Relaxed point defects in LiSiSe2 (P-1)

Each is one defect in a periodic cell, named by the atoms that it adds and removes. Nearby atoms may have rearranged, and its site needn't be the most stable one. Unless it was free, the lattice is the bulk crystal's, which may come from another functional.

Se in place of one Si atom (Li12Se25Si11, charge +1, atomic moments summing to 0.6 μB), relaxed in r2SCAN:
48
Lattice="-8.5977 6.5188 -0.0192 -2.7082 -8.4685 -6.4132 -8.1143 -5.5362 6.1147" pbc="T T T"
Se -5.118 -7.681 -4.94
Se -11.623 -4.207 -4.792
Se -7.043 -4.094 -4.727
Li -4.688 -5.127 -4.497
Li -9.195 -5.29 -4.247
Li -8.034 -10.577 -2.628
Li -3.28 -3.207 -2.278
Li -11.979 -4.261 -2.154
Li -7.284 -3.592 -2.144
Se -14.368 -4.974 -1.922
Se -5.128 -4.904 -1.876
Se -6.521 -1.104 -1.939
Se -9.542 -4.78 -1.772
Se -12.27 -8.094 -1.744
Se -12.081 -1.73 -1.467
Se -7.77 -8.144 -1.402
Se -9.161 -0.058 -1.441
Si -18.416 -6.854 -0.745
Si -13.842 -6.746 -0.697
Si -9.17 -6.531 -0.469
Si -13.27 -0.003 -0.471
Si -3.62 0.496 -0.496
Se -8.34 1.705 -0.11
Si -5.527 -0.729 0.05
Si -15.697 -7.942 0.071
Si -10.558 -1.102 0.125
Si -11.066 -7.704 0.219
Si -0.872 -0.522 0.361
Si -6.492 -7.638 0.495
Li -16.873 -3.775 0.481
Se -17.102 -6.401 1.107
Se -12.567 -6.249 1.2
Se -11.768 0.501 1.237
Se -5.097 -2.517 1.317
Se -6.93 0.555 1.439
Se -10.551 -9.449 1.507
Se -7.94 -6.117 1.46
Se -9.774 -2.66 1.451
Se -14.724 -2.929 1.703
Li -7.374 -3.546 1.833
Li -12.189 -3.627 1.888
Li -11.291 3.222 1.895
Li -9.926 -2.185 4.023
Li -14.664 -2.591 4.276
Se -10.241 -6.472 4.546
Se -12.184 -3.197 4.484
Se -7.546 -3.098 4.463
Se -14.316 0.082 4.618

One Li vacancy (Li23Se48Si24, charge -1), relaxed in r2SCAN:
95
Lattice="14.0089 0.4836 0.1684 6.1477 3.9089 -12.4348 6.1528 13.8435 0.2423" pbc="T T T"
Si 10.629 10.279 -11.95
Si 15.289 10.477 -11.863
Si 19.965 10.634 -11.804
Si 16.025 17.335 -11.756
Si 20.694 17.486 -11.707
Si 25.368 17.654 -11.646
Se 8.403 4.938 -10.926
Se 13.066 5.087 -10.885
Se 9.149 11.74 -10.87
Se 17.732 5.242 -10.816
Se 13.806 11.916 -10.803
Se 11.121 8.55 -10.721
Se 18.478 12.081 -10.746
Se 15.762 8.716 -10.605
Se 20.456 8.875 -10.552
Se 11.844 15.404 -10.573
Se 16.511 15.555 -10.53
Se 21.189 15.719 -10.467
Li 8.87 7.579 -10.177
Li 13.443 7.712 -10.176
Li 18.152 7.847 -10.199
Li 14.221 14.497 -10.172
Li 18.896 14.665 -10.121
Li 23.568 14.798 -10.045
Li 15.459 9.062 -7.988
Li 11.588 15.79 -7.981
Li 20.215 9.225 -7.941
Li 16.258 15.97 -7.935
Li 20.94 16.112 -7.874
Se 8.577 7.951 -7.669
Se 5.861 4.535 -7.627
Se 10.518 4.702 -7.576
Se 13.144 8.072 -7.631
Se 17.888 8.215 -7.614
Se 13.971 14.898 -7.596
Se 15.209 4.85 -7.521
Se 18.638 15.058 -7.544
Se 23.317 15.211 -7.471
Se 11.212 11.426 -7.403
Se 15.923 11.686 -7.424
Se 20.602 11.854 -7.354
Si 9.043 6.165 -6.506
Si 13.721 6.316 -6.466
Si 18.386 6.441 -6.381
Si 9.811 12.956 -6.395
Si 14.436 13.123 -6.353
Si 19.123 13.293 -6.294
Si 7.181 4.949 -5.747
Si 11.846 5.109 -5.706
Si 16.5 5.255 -5.634
Si 7.909 11.799 -5.641
Si 12.545 11.95 -5.6
Si 17.234 12.109 -5.548
Se 5.681 6.364 -4.663
Se 2.986 3.003 -4.559
Se 10.355 6.498 -4.595
Se 15.026 6.681 -4.555
Se 7.65 3.172 -4.505
Se 12.329 3.326 -4.47
Se 11.09 13.389 -4.496
Se 15.754 13.539 -4.475
Se 8.394 10.05 -4.373
Se 20.419 13.708 -4.407
Se 13.095 10.22 -4.331
Se 17.734 10.35 -4.298
Li 5.366 2.119 -4.172
Li 10.801 9.106 -4.165
Li 10.033 2.294 -4.114
Li 6.115 8.962 -4.07
Li 14.7 2.448 -4.044
Li 15.451 9.271 -3.947
Li 2.737 3.432 -1.975
Li 7.398 3.584 -1.919
Li 12.078 3.734 -1.896
Li 8.155 10.416 -1.811
Li 12.809 10.569 -1.779
Li 17.488 10.734 -1.712
Se 5.113 2.499 -1.593
Se 9.787 2.68 -1.516
Se 14.456 2.845 -1.451
Se 5.862 9.369 -1.483
Se 10.53 9.49 -1.476
Se 15.191 9.694 -1.363
Se 7.849 6.176 -1.327
Se 12.504 6.312 -1.248
Se 17.163 6.509 -1.246
Se 8.572 13.013 -1.205
Se 13.243 13.16 -1.155
Se 17.917 13.337 -1.098
Si 0.945 0.606 -0.367
Si 5.611 0.756 -0.328
Si 10.278 0.92 -0.266
Si 6.346 7.591 -0.25
Si 11.021 7.756 -0.191
Si 15.696 7.918 -0.134
